Relaxed structures: R-3m Y2C(0001) on P-3m1 PtSe2(0001)

1 cell of Y2C(0001) on 1 of PtSe2(0001), with [11-20] along [11-20]; the film is strained by +3.3% and +3.3% in the plane and −2.2% along its normal. The learned potential PET-MAD placed the film on the substrate, for up to three pairs of terminations. DFT then relaxed up to 6 Å on each side of the interface, with the rest of the substrate held and the rest of the film rigid, and the same atoms of each slab alone.

The interface (2 C, 3 Pt, 6 Se and 4 Y atoms), relaxed in r2SCAN+rVV10:
15
Lattice="3.7303 0 0 -1.8651 3.2305 0 0 0 38.4" pbc="T T F"
Se 1.87 1.076 7.293
Pt -1.86 3.229 8.598
Se 0.003 2.152 9.884
Se 1.865 1.077 12.584
Pt 0 0 13.887
Se 0 2.154 15.19
Se 1.874 1.068 17.732
Pt -1.856 3.22 19
Se 0.01 2.141 20.482
Y -1.857 3.218 22.451
C 1.876 1.063 23.84
Y 0.006 2.143 25.086
Y 1.849 1.076 28.475
C -0.022 2.152 29.847
Y 1.844 3.228 31.081

The slab of P-3m1 PtSe2(0001) alone (3 Pt and 6 Se atoms), relaxed in r2SCAN+rVV10:
9
Lattice="3.7303 0 0 -1.8651 3.2305 0 0 0 26.88" pbc="T T F"
Se 1.87 1.076 6.843
Pt -1.86 3.229 8.148
Se 0.003 2.152 9.435
Se 1.865 1.077 12.134
Pt 0 0 13.437
Se 0 2.154 14.74
Se 1.868 1.078 17.443
Pt 0.004 0.002 18.727
Se 0.004 2.156 20.037

The strained slab of R-3m Y2C(0001) alone (2 C and 4 Y atoms), relaxed in r2SCAN+rVV10:
6
Lattice="3.7303 0 0 -1.8651 3.2305 0 0 0 21.6" pbc="T T F"
Y 1.863 3.208 6.596
C 1.857 1.058 7.74
Y -0.005 2.134 9.202
Y 1.87 1.058 12.476
C -0.001 2.135 13.849
Y 1.866 3.211 15.083
